Relaxed structures from a DFT study of Ni on Ru's site at the I1 stacking fault on (0001) in Ru (P63/mmc)

They can include metastable forms and reference structures, such as a clean host or a free molecule. Learned potentials proposed many of the starting structures, and made any amorphous part.

A guest at one site (NiRu131), relaxed in r2SCAN:
132
Lattice="8.1128 -4.6839 0 0 9.3679 0 -1.3521 0.7807 23.4827" pbc="T T T"
Ru 6.769 -3.908 2.109
Ru 2.711 -1.565 2.108
Ru 5.417 -1.566 2.11
Ru 1.359 0.777 2.116
Ru 4.063 0.777 2.108
Ru 6.768 0.776 2.111
Ru 0.008 3.118 2.109
Ru 2.712 3.118 2.107
Ru 5.415 3.118 2.111
Ru 1.36 5.461 2.111
Ru 4.064 5.46 2.111
Ru 0.008 7.802 2.107
Ru 0.006 -0.004 4.249
Ru 2.711 -0.004 4.249
Ru 1.359 2.339 4.249
Ru 0.007 4.679 4.25
Ru 5.416 4.68 4.25
Ru 4.062 -2.345 4.251
Ru 6.767 -2.346 4.255
Ru 5.414 -0.003 4.251
Ru 4.063 2.338 4.257
Ru 6.768 2.339 4.25
Ru 2.711 4.68 4.25
Ru 1.358 7.022 4.257
Ru 2.712 -1.56 6.385
Ru 5.415 -1.565 6.386
Ru 1.359 0.777 6.383
Ru 4.059 0.773 6.385
Ru 6.767 0.777 6.383
Ru 0.012 3.117 6.384
Ru 2.705 3.117 6.384
Ru 5.414 3.119 6.388
Ru 1.359 5.462 6.388
Ru 4.063 5.461 6.383
Ru 6.772 5.457 6.384
Ru 0.005 7.809 6.384
Ru 4.063 -2.346 8.487
Ru 6.768 -2.346 8.493
Ru 0.021 0.007 8.501
Ru 2.693 0.007 8.5
Ru 5.415 -0.004 8.487
Ru 1.357 2.32 8.501
Ru 4.058 2.338 8.492
Ru 6.764 2.338 8.486
Ru 0.005 4.683 8.485
Ru 2.71 4.683 8.486
Ru 5.412 4.681 8.485
Ru 1.356 7.027 8.492
Ru 5.409 -1.561 10.656
Ni 1.352 0.781 10.656
Ru 4.069 0.781 10.658
Ru 6.76 0.779 10.656
Ru -0.005 3.134 10.655
Ru 2.712 3.136 10.656
Ru 5.409 3.123 10.656
Ru 1.352 5.465 10.656
Ru 4.057 5.466 10.656
Ru 6.748 5.464 10.655
Ru -0.008 7.794 10.656
Ru 2.71 7.795 10.658
Ru 5.402 -3.119 12.826
Ru 1.347 -0.759 12.812
Ru 4.049 -0.776 12.82
Ru 6.754 -0.777 12.826
Ru 0.012 1.555 12.813
Ru 2.683 1.555 12.812
Ru 5.405 1.565 12.828
Ru 1.348 3.902 12.82
Ru 4.053 3.908 12.827
Ru 6.759 3.907 12.82
Ru -0.005 6.246 12.827
Ru 2.7 6.247 12.828
Ru 6.758 -3.896 14.928
Ru 5.402 -1.557 14.927
Ru 1.345 0.785 14.93
Ru 4.045 0.788 14.929
Ru 6.754 0.785 14.93
Ru -0.008 3.121 14.928
Ru 2.699 3.12 14.929
Ru 5.403 3.127 14.925
Ru 1.346 5.468 14.925
Ru 4.05 5.468 14.93
Ru -0.001 7.812 14.929
Ru 2.692 7.812 14.929
Ru 5.403 -3.119 17.062
Ru 1.345 -0.778 17.064
Ru 4.05 -0.777 17.058
Ru 6.755 -0.778 17.062
Ru -0.007 1.565 17.064
Ru 2.698 1.566 17.064
Ru 5.401 1.565 17.063
Ru 1.346 3.907 17.056
Ru 4.05 3.907 17.063
Ru 6.754 3.907 17.056
Ru -0.006 6.25 17.063
Ru 2.697 6.25 17.063
Ru 6.754 -3.899 19.205
Ru 2.696 -1.556 19.204
Ru 5.401 -1.557 19.203
Ru 1.345 0.785 19.196
Ru 4.048 0.786 19.204
Ru 6.753 0.785 19.202
Ru -0.007 3.126 19.205
Ru 2.697 3.127 19.206
Ru 5.402 3.127 19.202
Ru 1.345 5.468 19.202
Ru 4.049 5.469 19.202
Ru -0.007 7.811 19.206
Ru 5.406 -3.121 21.332
Ru 1.35 -0.78 21.335
Ru 4.054 -0.779 21.332
Ru 6.758 -0.779 21.332
Ru -0.002 1.562 21.337
Ru 2.702 1.563 21.335
Ru 5.406 1.562 21.333
Ru 1.35 3.905 21.332
Ru 4.054 3.905 21.333
Ru 6.758 3.904 21.332
Ru -0.002 6.247 21.333
Ru 2.702 6.247 21.333
Ru 2.707 -1.563 23.464
Ru 5.411 -1.563 23.463
Ru -1.35 0.779 23.46
Ru 1.354 0.78 23.458
Ru 4.059 0.78 23.464
Ru 0.003 3.122 23.46
Ru 2.707 3.122 23.464
Ru 5.411 3.121 23.463
Ru -1.35 5.463 23.462
Ru 1.355 5.463 23.463
Ru 4.059 5.464 23.462
Ru 0.002 7.805 23.464

A guest at one site (NiRu131), relaxed in r2SCAN:
132
Lattice="8.1128 -4.6839 0 0 9.3679 0 -1.3521 0.7807 23.4827" pbc="T T T"
Ru 6.769 -3.908 2.119
Ru 2.712 -1.565 2.109
Ru 5.416 -1.566 2.111
Ru 1.359 0.776 2.11
Ru 4.064 0.776 2.119
Ru 6.769 0.776 2.111
Ru 0.007 3.118 2.109
Ru 2.712 3.119 2.11
Ru 5.416 3.118 2.109
Ru 1.361 5.46 2.119
Ru 4.063 5.46 2.111
Ru 0.007 7.803 2.111
Ru 0.01 -0.004 4.249
Ru 2.713 4.677 4.249
Ru 4.062 -2.346 4.252
Ru 6.769 -2.342 4.25
Ru 2.707 -0.005 4.25
Ru 5.415 -0.004 4.254
Ru 1.359 2.338 4.252
Ru 4.062 2.342 4.25
Ru 6.767 2.339 4.252
Ru 0.004 4.677 4.25
Ru 5.415 4.681 4.255
Ru 1.358 7.022 4.255
Ru 6.771 -3.905 6.383
Ru 2.712 -1.565 6.383
Ru 5.414 -1.565 6.383
Ru 1.358 0.795 6.377
Ru 4.058 0.78 6.384
Ru 6.767 0.778 6.383
Ru 0.023 3.109 6.374
Ru 2.695 3.111 6.377
Ru 5.416 3.118 6.383
Ru 1.359 5.456 6.383
Ru 4.062 5.462 6.384
Ru 0.005 7.803 6.384
Ru 4.061 -2.344 8.485
Ru 6.778 -2.346 8.486
Ru 0.009 0.009 8.485
Ru 2.703 0.009 8.487
Ru 5.412 -0.002 8.486
Ni 1.357 2.339 8.499
Ru 4.048 2.338 8.487
Ru 6.765 2.339 8.485
Ru 0.013 4.671 8.486
Ru 2.701 4.672 8.485
Ru 5.415 4.682 8.486
Ru 1.357 7.021 8.486
Ru 6.765 -3.902 10.649
Ru 4.054 0.782 10.649
Ru 1.353 5.46 10.649
Ru 2.705 -1.56 10.655
Ru 5.41 -1.562 10.654
Ru 1.351 0.771 10.663
Ru 6.762 0.779 10.654
Ru -0.004 3.125 10.665
Ru 2.712 3.129 10.663
Ru 5.408 3.121 10.655
Ru 4.054 5.465 10.655
Ru -0.002 7.809 10.655
Ru 1.348 -0.771 12.809
Ru 4.055 -0.778 12.825
Ru 6.763 -0.782 12.808
Ru -0.004 1.565 12.824
Ru 2.699 1.565 12.823
Ru 5.405 1.561 12.825
Ru 1.347 3.905 12.824
Ru 4.046 3.902 12.809
Ru 6.753 3.907 12.825
Ru 5.402 6.244 12.825
Ru -0.002 6.251 12.825
Ru 2.698 6.25 12.825
Ru 6.755 -3.899 14.926
Ru 2.697 -1.556 14.931
Ru 5.404 -1.559 14.928
Ru 1.347 0.786 14.93
Ru 4.049 0.785 14.927
Ru 6.757 0.783 14.928
Ru -0.007 3.127 14.933
Ru 2.697 3.125 14.93
Ru 5.4 3.126 14.931
Ru 1.346 5.468 14.926
Ru 4.05 5.468 14.93
Ru -0.006 7.811 14.93
Ru 5.403 -3.119 17.067
Ru 1.345 -0.777 17.061
Ru 4.051 -0.776 17.064
Ru 6.755 -0.777 17.061
Ru -0.007 1.565 17.064
Ru 2.698 1.565 17.068
Ru 5.402 1.564 17.064
Ru 1.346 3.907 17.064
Ru 4.049 3.908 17.061
Ru 6.754 3.907 17.064
Ru -0.006 6.249 17.067
Ru 2.697 6.249 17.064
Ru 6.753 -3.899 19.201
Ru 2.697 -1.557 19.205
Ru 5.401 -1.557 19.204
Ru 1.344 0.785 19.205
Ru 4.049 0.785 19.201
Ru 6.753 0.785 19.204
Ru -0.007 3.127 19.211
Ru 2.696 3.127 19.205
Ru 5.401 3.127 19.205
Ru 1.345 5.469 19.201
Ru 4.049 5.469 19.205
Ru -0.008 7.811 19.205
Ru 5.407 -3.122 21.336
Ru 1.35 -0.779 21.333
Ru 4.054 -0.779 21.335
Ru 6.758 -0.779 21.33
Ru -0.003 1.561 21.332
Ru 2.703 1.562 21.337
Ru 5.406 1.562 21.335
Ru 1.351 3.906 21.332
Ru 4.054 3.904 21.333
Ru 6.758 3.905 21.335
Ru -0.002 6.246 21.336
Ru 2.701 6.247 21.335
Ru 2.707 -1.563 23.465
Ru 5.412 -1.563 23.461
Ru -1.35 0.78 23.46
Ru 1.354 0.78 23.462
Ru 4.057 0.78 23.465
Ru 0.003 3.121 23.47
Ru 2.706 3.122 23.462
Ru 5.411 3.121 23.465
Ru -1.349 5.462 23.461
Ru 1.354 5.463 23.46
Ru 4.059 5.464 23.465
Ru 0.002 7.805 23.465

A guest at one site (NiRu131), relaxed in r2SCAN:
132
Lattice="8.1128 -4.6839 0 0 9.3679 0 -1.3521 0.7807 23.4827" pbc="T T T"
Ru 2.714 -1.563 2.115
Ru 5.416 -1.566 2.115
Ru 1.359 0.776 2.113
Ru 4.063 0.773 2.115
Ru 6.769 0.776 2.111
Ru 0.011 3.119 2.115
Ru 2.708 3.118 2.114
Ru 5.415 3.117 2.115
Ru 1.36 5.462 2.115
Ru 4.064 5.46 2.111
Ru 6.769 5.457 2.115
Ru 0.006 7.805 2.114
Ru 0.022 0.006 4.246
Ru 2.696 0.005 4.245
Ru 1.358 2.32 4.246
Ru 4.064 -2.347 4.25
Ru 6.768 -2.346 4.252
Ru 5.417 -0.004 4.25
Ru 4.061 2.338 4.253
Ru 6.765 2.336 4.251
Ru 0.005 4.683 4.25
Ru 2.712 4.683 4.251
Ru 5.412 4.68 4.25
Ru 1.358 7.024 4.253
Ru 6.777 -3.906 6.38
Ru 2.705 -1.557 6.381
Ru 5.414 -1.565 6.38
Ni 1.358 0.777 6.371
Ru 4.053 0.778 6.381
Ru 6.767 0.777 6.379
Ru 0.011 3.11 6.38
Ru 2.707 3.111 6.381
Ru 5.416 3.119 6.38
Ru 1.359 5.46 6.38
Ru 4.063 5.461 6.379
Ru 0.012 7.81 6.381
Ru 4.064 -2.346 8.484
Ru 6.765 -2.344 8.48
Ru 0.028 0.01 8.483
Ru 2.685 0.011 8.486
Ru 5.416 -0.005 8.484
Ru 1.357 2.312 8.483
Ru 4.062 2.34 8.48
Ru 6.764 2.338 8.483
Ru 0.005 4.683 8.483
Ru 2.71 4.683 8.483
Ru 5.412 4.68 8.483
Ru 1.357 7.022 8.48
Ru 2.713 -1.551 10.646
Ru 4.052 0.768 10.646
Ru 0.013 3.129 10.649
Ru 2.693 3.126 10.649
Ru 6.761 5.45 10.649
Ru -0.008 7.815 10.649
Ru 5.404 -1.559 10.651
Ru 1.354 0.78 10.664
Ru 6.762 0.781 10.653
Ru 5.414 3.127 10.65
Ru 1.351 5.457 10.65
Ru 4.057 5.463 10.653
Ru 5.404 -3.12 12.822
Ru 4.052 -0.778 12.823
Ru 6.756 -0.778 12.822
Ru -0.009 1.566 12.825
Ru 2.703 1.566 12.825
Ru 5.403 1.564 12.823
Ru 1.348 3.905 12.823
Ru 4.052 3.905 12.823
Ru 6.757 3.906 12.823
Ru -0.004 6.249 12.823
Ru 2.699 6.249 12.823
Ru 1.347 8.586 12.825
Ru 6.755 -3.898 14.931
Ru 2.697 -1.558 14.931
Ru 5.404 -1.559 14.933
Ru 1.345 0.785 14.928
Ru 4.05 0.785 14.931
Ru 6.754 0.785 14.931
Ru -0.007 3.125 14.931
Ru 2.698 3.126 14.933
Ru 5.401 3.126 14.932
Ru 1.346 5.47 14.932
Ru 4.05 5.468 14.931
Ru -0.006 7.81 14.933
Ru 5.402 -3.119 17.064
Ru 1.346 -0.776 17.065
Ru 4.05 -0.777 17.065
Ru 6.754 -0.777 17.064
Ru -0.005 1.564 17.071
Ru 2.697 1.565 17.065
Ru 5.403 1.565 17.065
Ru 1.345 3.908 17.064
Ru 4.05 3.907 17.065
Ru 6.753 3.907 17.064
Ru -0.007 6.249 17.065
Ru 2.698 6.249 17.065
Ru 6.753 -3.899 19.204
Ru 2.696 -1.557 19.205
Ru 5.401 -1.557 19.206
Ru 1.345 0.785 19.204
Ru 4.048 0.785 19.205
Ru 6.753 0.785 19.207
Ru -0.008 3.127 19.204
Ru 2.697 3.127 19.207
Ru 5.401 3.127 19.206
Ru 1.345 5.47 19.206
Ru 4.049 5.469 19.207
Ru -0.007 7.811 19.207
Ru 5.406 -3.122 21.334
Ru 1.35 -0.778 21.334
Ru 4.055 -0.78 21.337
Ru 6.759 -0.779 21.334
Ru -0.002 1.563 21.34
Ru 2.701 1.562 21.334
Ru 5.406 1.563 21.337
Ru 1.349 3.905 21.333
Ru 4.054 3.905 21.338
Ru 6.758 3.905 21.333
Ru -0.003 6.247 21.338
Ru 2.702 6.246 21.337
Ru 2.706 -1.562 23.465
Ru 5.412 -1.563 23.468
Ru -1.35 0.779 23.463
Ru 1.354 0.779 23.464
Ru 4.058 0.78 23.465
Ru 0.002 3.122 23.463
Ru 2.705 3.121 23.469
Ru 5.411 3.121 23.465
Ru -1.35 5.462 23.466
Ru 1.354 5.463 23.465
Ru 4.059 5.464 23.466
Ru 0.002 7.807 23.469

A guest at one site (NiRu131), relaxed in r2SCAN:
132
Lattice="8.1128 -4.6839 0 0 9.3679 0 -1.3521 0.7807 23.4827" pbc="T T T"
Ru 6.779 -3.906 2.108
Ru 2.706 -1.559 2.108
Ru 5.416 -1.566 2.108
Ni 1.362 0.775 2.111
Ru 4.055 0.777 2.108
Ru 6.769 0.776 2.108
Ru 0.012 3.109 2.108
Ru 2.709 3.11 2.108
Ru 5.416 3.118 2.108
Ru 1.36 5.46 2.108
Ru 4.065 5.46 2.108
Ru 0.014 7.809 2.108
Ru 4.065 -2.347 4.244
Ru 6.77 -2.347 4.242
Ru 0.022 0.005 4.248
Ru 2.696 0.005 4.249
Ru 5.417 -0.005 4.244
Ru 1.359 2.321 4.248
Ru 4.061 2.337 4.242
Ru 6.767 2.336 4.243
Ru 0.007 4.682 4.244
Ru 2.712 4.682 4.243
Ru 5.414 4.679 4.244
Ru 1.359 7.025 4.242
Ru 2.712 -1.563 6.375
Ru 5.416 -1.566 6.373
Ru 1.358 0.777 6.376
Ru 4.062 0.775 6.375
Ru 6.767 0.777 6.376
Ru 0.01 3.118 6.375
Ru 2.708 3.118 6.376
Ru 5.415 3.118 6.372
Ru 1.359 5.461 6.372
Ru 4.063 5.461 6.376
Ru 6.769 5.458 6.375
Ru 0.006 7.806 6.376
Ru 4.061 -2.345 8.482
Ru 6.766 -2.345 8.478
Ru 0.005 -0.003 8.486
Ru 2.709 -0.003 8.485
Ru 5.413 -0.003 8.482
Ru 1.357 2.34 8.486
Ru 4.061 2.339 8.478
Ru 6.766 2.339 8.482
Ru 0.005 4.681 8.483
Ru 2.709 4.681 8.482
Ru 5.413 4.681 8.483
Ru 1.357 7.023 8.478
Ru 1.353 0.78 10.649
Ru 2.704 -1.56 10.656
Ru 5.411 -1.563 10.654
Ru 4.055 0.78 10.656
Ru 6.761 0.781 10.653
Ru 0.001 3.124 10.656
Ru 2.704 3.122 10.659
Ru 5.409 3.124 10.653
Ru 1.351 5.464 10.653
Ru 4.056 5.465 10.653
Ru 6.759 5.463 10.656
Ru 0 7.808 10.659
Ru 5.403 -3.12 12.825
Ru 4.052 -0.778 12.825
Ru 6.755 -0.777 12.825
Ru -0.004 1.564 12.83
Ru 2.7 1.565 12.827
Ru 5.404 1.564 12.826
Ru 1.348 3.906 12.825
Ru 4.051 3.907 12.826
Ru 6.756 3.905 12.825
Ru -0.006 6.248 12.826
Ru 2.7 6.248 12.826
Ru 1.346 8.589 12.827
Ru 6.754 -3.9 14.931
Ru 2.697 -1.558 14.934
Ru 5.402 -1.557 14.935
Ru 1.345 0.785 14.931
Ru 4.05 0.785 14.934
Ru 6.754 0.785 14.934
Ru -0.007 3.127 14.931
Ru 2.697 3.126 14.935
Ru 5.401 3.126 14.934
Ru 1.346 5.469 14.934
Ru 4.049 5.469 14.934
Ru -0.007 7.811 14.935
Ru 5.402 -3.12 17.065
Ru 1.345 -0.775 17.066
Ru 4.05 -0.777 17.068
Ru 6.755 -0.777 17.065
Ru -0.007 1.565 17.074
Ru 2.696 1.565 17.066
Ru 5.402 1.565 17.069
Ru 1.345 3.907 17.064
Ru 4.049 3.907 17.069
Ru 6.754 3.907 17.064
Ru -0.007 6.25 17.069
Ru 2.697 6.249 17.069
Ru 6.753 -3.899 19.207
Ru 2.696 -1.557 19.208
Ru 5.401 -1.557 19.213
Ru 1.344 0.785 19.207
Ru 4.048 0.786 19.208
Ru 6.753 0.785 19.208
Ru -0.008 3.127 19.207
Ru 2.695 3.127 19.214
Ru 5.401 3.127 19.208
Ru 1.345 5.469 19.208
Ru 4.049 5.469 19.208
Ru -0.008 7.812 19.214
Ru 1.352 -0.776 21.339
Ru 4.054 -0.779 21.341
Ru 6.762 -0.778 21.338
Ru -0.002 1.563 21.338
Ru 2.7 1.56 21.339
Ru 5.406 1.563 21.338
Ru 1.346 3.905 21.338
Ru 4.053 3.904 21.341
Ru 6.757 3.907 21.338
Ru -0.002 6.248 21.341
Ru 2.702 6.246 21.338
Ru 5.407 6.243 21.338
Ru 2.707 -1.564 23.465
Ru 5.414 -1.564 23.466
Ru -1.335 0.788 23.461
Ru 1.339 0.788 23.461
Ru 4.06 0.779 23.465
Ru 0.002 3.104 23.461
Ru 2.704 3.12 23.467
Ru 5.41 3.12 23.465
Ru -1.351 5.465 23.465
Ru 1.355 5.465 23.465
Ru 4.057 5.463 23.465
Ru 0.002 7.809 23.467

A guest at one site (NiRu131), relaxed in r2SCAN:
132
Lattice="8.1128 -4.6839 0 0 9.3679 0 -1.3521 0.7807 23.4827" pbc="T T T"
Ru 6.785 -3.917 2.106
Ru 2.71 -1.565 2.102
Ru 5.415 -1.565 2.104
Ru 1.344 0.767 2.108
Ru 4.066 0.776 2.105
Ru 6.767 0.774 2.105
Ru 0.008 3.116 2.103
Ru 2.713 3.12 2.105
Ru 5.419 3.119 2.103
Ru 1.361 5.458 2.105
Ru 4.063 5.461 2.104
Ru 0.008 7.821 2.108
Ru 4.063 -2.346 4.241
Ru 6.765 -2.349 4.241
Ru 0.007 -0.004 4.243
Ru 2.71 0 4.242
Ru 5.415 -0.004 4.244
Ru 1.361 2.335 4.243
Ru 4.063 2.338 4.24
Ru 6.771 2.338 4.243
Ru 0.007 4.68 4.24
Ru 2.711 4.68 4.244
Ru 5.417 4.684 4.241
Ru 1.355 7.021 4.242
Ru 6.767 -3.907 6.378
Ru 2.711 -1.565 6.373
Ru 5.416 -1.565 6.377
Ru 1.359 0.777 6.378
Ru 4.063 0.776 6.376
Ru 6.767 0.777 6.377
Ru 0.007 3.118 6.372
Ru 2.71 3.119 6.377
Ru 5.416 3.119 6.372
Ru 1.359 5.461 6.376
Ru 4.064 5.46 6.377
Ru 0.007 7.803 6.378
Ru 4.061 -2.344 8.484
Ru 6.766 -2.346 8.485
Ru 0.005 -0.003 8.48
Ru 2.709 -0.002 8.486
Ru 5.413 -0.003 8.484
Ru 1.357 2.339 8.486
Ru 4.062 2.339 8.483
Ru 6.766 2.339 8.486
Ru 0.005 4.68 8.483
Ru 2.709 4.681 8.484
Ru 5.415 4.682 8.485
Ru 1.356 7.023 8.486
Ru 6.759 -3.902 10.665
Ru 2.707 -1.563 10.654
Ru 5.408 -1.564 10.655
Ru 1.354 0.784 10.658
Ru 4.055 0.781 10.655
Ru 6.762 0.784 10.655
Ru 0.002 3.121 10.654
Ru 2.701 3.12 10.655
Ru 5.411 3.121 10.654
Ru 1.351 5.466 10.655
Ru 4.058 5.467 10.655
Ru -0.002 7.803 10.658
Ru 5.404 -3.12 12.825
Ru 1.348 -0.778 12.828
Ru 4.052 -0.778 12.828
Ru 6.756 -0.777 12.828
Ru -0.004 1.565 12.826
Ru 2.699 1.564 12.828
Ru 5.403 1.564 12.828
Ru 1.347 3.907 12.828
Ru 4.051 3.905 12.828
Ru 6.756 3.905 12.826
Ru -0.005 6.248 12.828
Ru 2.699 6.248 12.828
Ru 6.754 -3.899 14.94
Ru 2.697 -1.557 14.936
Ru 5.402 -1.558 14.933
Ru 1.345 0.784 14.933
Ru 4.05 0.784 14.936
Ru 6.754 0.784 14.937
Ru -0.007 3.126 14.932
Ru 2.698 3.127 14.937
Ru 5.402 3.127 14.932
Ru 1.346 5.468 14.936
Ru 4.05 5.468 14.933
Ru -0.007 7.811 14.933
Ru 5.402 -3.119 17.067
Ru 1.345 -0.776 17.074
Ru 4.05 -0.777 17.069
Ru 6.754 -0.778 17.074
Ru -0.006 1.566 17.067
Ru 2.697 1.565 17.069
Ru 5.402 1.566 17.069
Ru 1.345 3.907 17.069
Ru 4.051 3.907 17.074
Ru 6.754 3.906 17.067
Ru 2.698 6.249 17.069
Ru -0.007 6.25 17.069
Ru 6.754 -3.899 19.208
Ru 2.696 -1.556 19.212
Ru 5.399 -1.559 19.21
Ru 1.342 0.788 19.211
Ru 4.049 0.785 19.209
Ru 6.752 0.784 19.212
Ru -0.006 3.124 19.21
Ru 2.697 3.128 19.212
Ru 5.404 3.127 19.21
Ru 1.344 5.469 19.209
Ru 4.05 5.472 19.21
Ru -0.012 7.811 19.211
Ru 5.422 -3.13 21.332
Ru 1.347 -0.778 21.34
Ru 4.052 -0.777 21.337
Ru 6.759 -0.782 21.339
Ru -0.019 1.554 21.334
Ru 2.704 1.563 21.337
Ru 5.405 1.561 21.337
Ru 1.351 3.907 21.337
Ru 4.056 3.906 21.339
Ru 6.758 3.923 21.334
Ru -0.002 6.245 21.337
Ru 2.699 6.248 21.337
Ru 2.707 -1.563 23.462
Ru 5.416 -1.569 23.461
Ni -1.35 0.779 23.461
Ru 1.345 0.779 23.462
Ru 4.058 0.78 23.462
Ru -0.003 3.115 23.462
Ru 2.707 3.122 23.462
Ru 5.414 3.129 23.462
Ru -1.35 5.463 23.462
Ru 1.354 5.464 23.462
Ru 4.067 5.462 23.461
Ru -0.002 7.813 23.462
